Relaxed structures: Pnnm Pd2B(010) on I-42m Cu2CdGeTe4(001)

8 cells of Pd2B(010) on 3 of Cu2CdGeTe4(001), with [001] along [100]; the film is strained by −1.8% and −1.9% in the plane and +2.9% along its normal. The learned potential PET-MAD placed the film on the substrate, for up to three pairs of terminations. DFT then relaxed up to 6 Å on each side of the interface, with the rest of the substrate held and the rest of the film rigid, and the same atoms of each slab alone.

The interface (40 B, 12 Cd, 24 Cu, 12 Ge, 80 Pd and 48 Te atoms), relaxed in r2SCAN+rVV10:
216
Lattice="6.1527 0 0 0 18.458 0 0 0 50.4" pbc="T T F"
Cu 3.08 0.031 7.539
Cu 3.08 6.184 7.539
Cu 3.08 12.336 7.539
Te 4.927 1.585 7.579
Te 1.264 4.595 7.581
Te 4.927 7.737 7.579
Te 1.264 10.747 7.581
Te 4.927 13.89 7.579
Te 1.264 16.9 7.581
Cd 3.074 3.067 9.154
Cd 3.074 9.22 9.154
Cd 3.074 15.372 9.154
Ge 6.15 6.15 9.27
Ge 6.15 12.302 9.27
Ge 6.15 18.455 9.27
Te 1.471 1.457 10.88
Te 4.674 4.692 10.878
Te 1.471 7.609 10.88
Te 4.674 10.845 10.878
Te 1.471 13.762 10.88
Te 4.674 16.998 10.878
Cu 3.076 0 12.212
Cu 0 3.076 12.212
Cu 3.076 6.153 12.212
Cu 0 9.229 12.212
Cu 3.076 12.305 12.212
Cu 0 15.382 12.212
Te 4.527 1.626 13.553
Te 1.626 4.527 13.553
Te 4.527 7.779 13.553
Te 1.626 10.679 13.553
Te 4.527 13.931 13.553
Te 1.626 16.832 13.553
Cd 0 0 15.197
Ge 3.076 3.076 15.197
Cd 0 6.153 15.197
Ge 3.076 9.229 15.197
Cd 0 12.305 15.197
Ge 3.076 15.382 15.197
Te 1.626 1.626 16.841
Te 4.527 4.527 16.841
Te 1.626 7.779 16.841
Te 4.527 10.679 16.841
Te 1.626 13.931 16.841
Te 4.527 16.832 16.841
Cu 3.076 0 18.181
Cu 0 3.076 18.181
Cu 3.076 6.153 18.181
Cu 0 9.229 18.181
Cu 3.076 12.305 18.181
Cu 0 15.382 18.181
Te 4.702 1.45 19.522
Te 1.45 4.702 19.522
Te 4.702 7.603 19.522
Te 1.45 10.855 19.522
Te 4.702 13.756 19.522
Te 1.45 17.008 19.522
Ge 0 0 21.166
Cd 3.076 3.076 21.166
Ge 0 6.153 21.166
Cd 3.076 9.229 21.166
Ge 0 12.305 21.166
Cd 3.076 15.382 21.166
Te 1.45 1.45 22.81
Te 4.702 4.702 22.81
Te 1.45 7.603 22.81
Te 4.702 10.855 22.81
Te 1.45 13.756 22.81
Te 4.702 17.008 22.81
Cu 3.076 0 24.15
Cu 0 3.076 24.15
Cu 3.076 6.153 24.15
Cu 0 9.229 24.15
Cu 3.076 12.305 24.15
Cu 0 15.382 24.15
Te 4.529 1.677 25.526
Te 1.649 4.481 25.494
Te 4.532 7.745 25.461
Te 1.598 10.73 25.503
Te 4.5 13.957 25.48
Te 1.579 16.907 25.465
Cd 6.056 5.973 27.076
Ge 3.061 9.204 27.093
Ge 3.049 15.465 27.139
Cd 0.061 0.223 27.181
Cd 0.198 12.623 27.164
Ge 3.109 3.126 27.283
Te 4.61 10.763 28.549
Te 5.228 16.322 28.533
Te 1.389 7.841 28.616
Te 2.288 1.026 28.822
Te 4.579 4.587 29.065
Te 2.012 13.825 29.079
Cu 6.133 0.006 30.135
Cu 5.92 9.202 30.155
Cu 5.862 13.924 30.278
Pd 4.459 2.321 30.73
Pd 4.55 6.752 30.846
Pd 1.343 16.077 30.77
Pd 1.393 11.46 30.908
Pd 1.362 2.176 30.977
Pd 1.534 6.672 31.006
Pd 4.407 16.003 31.006
Pd 4.471 11.38 31.069
B 2.911 3.302 31.729
B 5.98 3.312 31.697
B 6.094 7.837 31.685
B 3.032 7.85 31.726
B 2.86 17.149 31.691
B 5.959 17.148 31.722
B 2.927 12.512 31.787
B 6.024 12.543 31.761
Pd 4.415 18.399 32.399
Pd 4.46 4.437 32.546
Pd 4.535 9.005 32.499
Pd 1.471 9.068 32.472
Pd 1.415 13.737 32.527
Pd 1.367 18.266 32.522
Pd 1.378 4.411 32.552
Pd 4.459 13.676 32.574
Pd 5.982 2.091 33.448
Pd 2.942 2.139 33.51
Pd 2.952 6.726 33.518
Pd 6.047 6.718 33.483
Pd 6.053 11.328 33.502
Pd 2.934 16 33.488
Pd 5.99 15.988 33.497
Pd 2.944 11.355 33.552
B 1.389 0.995 34.329
B 4.462 0.956 34.317
B 1.421 10.161 34.341
B 4.5 10.189 34.321
B 1.397 14.852 34.34
B 1.408 5.593 34.364
B 4.495 5.591 34.35
B 4.468 14.852 34.363
Pd 2.967 9.032 35.148
Pd 6.025 4.436 35.168
Pd 2.947 4.452 35.182
Pd 6.03 9.035 35.151
Pd 2.934 13.688 35.167
Pd 6.017 13.68 35.16
Pd 2.928 18.286 35.151
Pd 6.007 18.295 35.163
Pd 1.404 2.138 36.128
Pd 4.484 2.14 36.112
Pd 4.49 6.752 36.13
Pd 1.41 11.364 36.12
Pd 4.489 11.365 36.119
Pd 1.404 15.992 36.12
Pd 1.411 6.743 36.152
Pd 4.48 15.974 36.153
B 2.947 3.284 36.957
B 6.023 3.284 36.957
B 2.947 7.899 36.957
B 6.023 7.899 36.957
B 2.947 12.513 36.957
B 6.023 12.513 36.957
B 2.947 17.128 36.957
B 6.023 17.128 36.957
Pd 1.409 4.436 37.79
Pd 4.486 4.436 37.79
Pd 1.409 9.05 37.79
Pd 4.486 9.05 37.79
Pd 1.409 13.665 37.79
Pd 4.486 13.665 37.79
Pd 1.409 18.279 37.79
Pd 4.486 18.279 37.79
Pd 2.947 2.126 38.758
Pd 6.023 2.126 38.758
Pd 2.947 6.74 38.758
Pd 6.023 6.74 38.758
Pd 2.947 11.354 38.758
Pd 6.023 11.354 38.758
Pd 2.947 15.969 38.758
Pd 6.023 15.969 38.758
B 1.407 0.984 39.597
B 4.484 0.984 39.597
B 1.407 5.598 39.597
B 4.484 5.598 39.597
B 1.407 10.213 39.597
B 4.484 10.213 39.597
B 1.407 14.827 39.597
B 4.484 14.827 39.597
Pd 2.946 4.42 40.374
Pd 6.022 4.42 40.374
Pd 2.946 9.034 40.374
Pd 6.022 9.034 40.374
Pd 2.946 13.649 40.374
Pd 6.022 13.649 40.374
Pd 2.946 18.263 40.374
Pd 6.022 18.263 40.374
Pd 1.408 2.109 41.432
Pd 4.484 2.109 41.432
Pd 1.408 6.723 41.432
Pd 4.484 6.723 41.432
Pd 1.408 11.338 41.432
Pd 4.484 11.338 41.432
Pd 1.408 15.952 41.432
Pd 4.484 15.952 41.432
B 2.946 3.271 42.236
B 6.022 3.271 42.236
B 2.946 7.886 42.236
B 6.022 7.886 42.236
B 2.946 12.5 42.236
B 6.022 12.5 42.236
B 2.946 17.115 42.236
B 6.022 17.115 42.236
Pd 1.407 4.424 42.892
Pd 4.483 4.424 42.892
Pd 1.407 9.038 42.892
Pd 4.483 9.038 42.892
Pd 1.407 13.653 42.892
Pd 4.483 13.653 42.892
Pd 1.407 18.267 42.892
Pd 4.483 18.267 42.892

The strained slab of Pnnm Pd2B(010) alone (40 B and 80 Pd atoms), relaxed in r2SCAN+rVV10:
120
Lattice="6.1527 0 0 0 18.458 0 0 0 25.6" pbc="T T F"
Pd 1.429 2.133 6.916
Pd 4.505 2.133 6.916
Pd 1.429 6.748 6.916
Pd 4.505 6.748 6.916
Pd 1.429 11.362 6.916
Pd 4.505 11.362 6.916
Pd 1.429 15.977 6.916
Pd 4.505 15.977 6.916
B 2.967 3.32 7.532
B 6.043 3.32 7.532
B 2.967 7.935 7.532
B 6.043 7.935 7.532
B 2.967 12.549 7.532
B 6.043 12.549 7.532
B 2.967 17.164 7.532
B 6.043 17.164 7.532
Pd 1.429 4.455 8.353
Pd 4.505 4.455 8.353
Pd 1.429 9.069 8.353
Pd 4.505 9.069 8.353
Pd 1.429 13.684 8.353
Pd 4.505 13.684 8.353
Pd 1.429 18.298 8.353
Pd 4.505 18.298 8.353
Pd 2.967 2.142 9.366
Pd 6.043 2.142 9.366
Pd 2.967 6.757 9.366
Pd 6.043 6.757 9.366
Pd 2.967 11.371 9.366
Pd 6.043 11.371 9.366
Pd 2.967 15.986 9.366
Pd 6.043 15.986 9.366
B 1.429 0.989 10.181
B 4.505 0.989 10.181
B 1.429 5.604 10.181
B 4.505 5.604 10.181
B 1.429 10.218 10.181
B 4.505 10.218 10.181
B 1.429 14.833 10.181
B 4.505 14.833 10.181
Pd 2.967 4.446 10.989
Pd 6.044 4.446 10.989
Pd 2.967 9.061 10.989
Pd 6.044 9.061 10.989
Pd 2.967 13.675 10.989
Pd 6.044 13.675 10.989
Pd 2.967 18.29 10.989
Pd 6.044 18.29 10.989
Pd 1.429 2.145 11.972
Pd 4.505 2.145 11.972
Pd 1.429 6.76 11.972
Pd 4.505 6.76 11.972
Pd 1.429 11.374 11.972
Pd 4.505 11.374 11.972
Pd 1.429 15.989 11.972
Pd 4.505 15.989 11.972
B 2.967 3.297 12.791
B 6.044 3.297 12.791
B 2.967 7.911 12.791
B 6.044 7.911 12.791
B 2.967 12.526 12.791
B 6.044 12.526 12.791
B 2.967 17.14 12.791
B 6.044 17.14 12.791
Pd 1.43 4.448 13.624
Pd 4.507 4.448 13.624
Pd 1.43 9.063 13.624
Pd 4.507 9.063 13.624
Pd 1.43 13.677 13.624
Pd 4.507 13.677 13.624
Pd 1.43 18.292 13.624
Pd 4.507 18.292 13.624
Pd 2.967 2.138 14.592
Pd 6.044 2.138 14.592
Pd 2.967 6.753 14.592
Pd 6.044 6.753 14.592
Pd 2.967 11.367 14.592
Pd 6.044 11.367 14.592
Pd 2.967 15.981 14.592
Pd 6.044 15.981 14.592
B 1.428 0.996 15.431
B 4.505 0.996 15.431
B 1.428 5.611 15.431
B 4.505 5.611 15.431
B 1.428 10.225 15.431
B 4.505 10.225 15.431
B 1.428 14.84 15.431
B 4.505 14.84 15.431
Pd 2.967 4.432 16.208
Pd 6.043 4.432 16.208
Pd 2.967 9.047 16.208
Pd 6.043 9.047 16.208
Pd 2.967 13.661 16.208
Pd 6.043 13.661 16.208
Pd 2.967 18.276 16.208
Pd 6.043 18.276 16.208
Pd 1.429 2.121 17.266
Pd 4.505 2.121 17.266
Pd 1.429 6.736 17.266
Pd 4.505 6.736 17.266
Pd 1.429 11.35 17.266
Pd 4.505 11.35 17.266
Pd 1.429 15.965 17.266
Pd 4.505 15.965 17.266
B 2.966 3.284 18.07
B 6.043 3.284 18.07
B 2.966 7.898 18.07
B 6.043 7.898 18.07
B 2.966 12.513 18.07
B 6.043 12.513 18.07
B 2.966 17.127 18.07
B 6.043 17.127 18.07
Pd 1.427 4.436 18.726
Pd 4.504 4.436 18.726
Pd 1.427 9.051 18.726
Pd 4.504 9.051 18.726
Pd 1.427 13.665 18.726
Pd 4.504 13.665 18.726
Pd 1.427 18.28 18.726
Pd 4.504 18.28 18.726
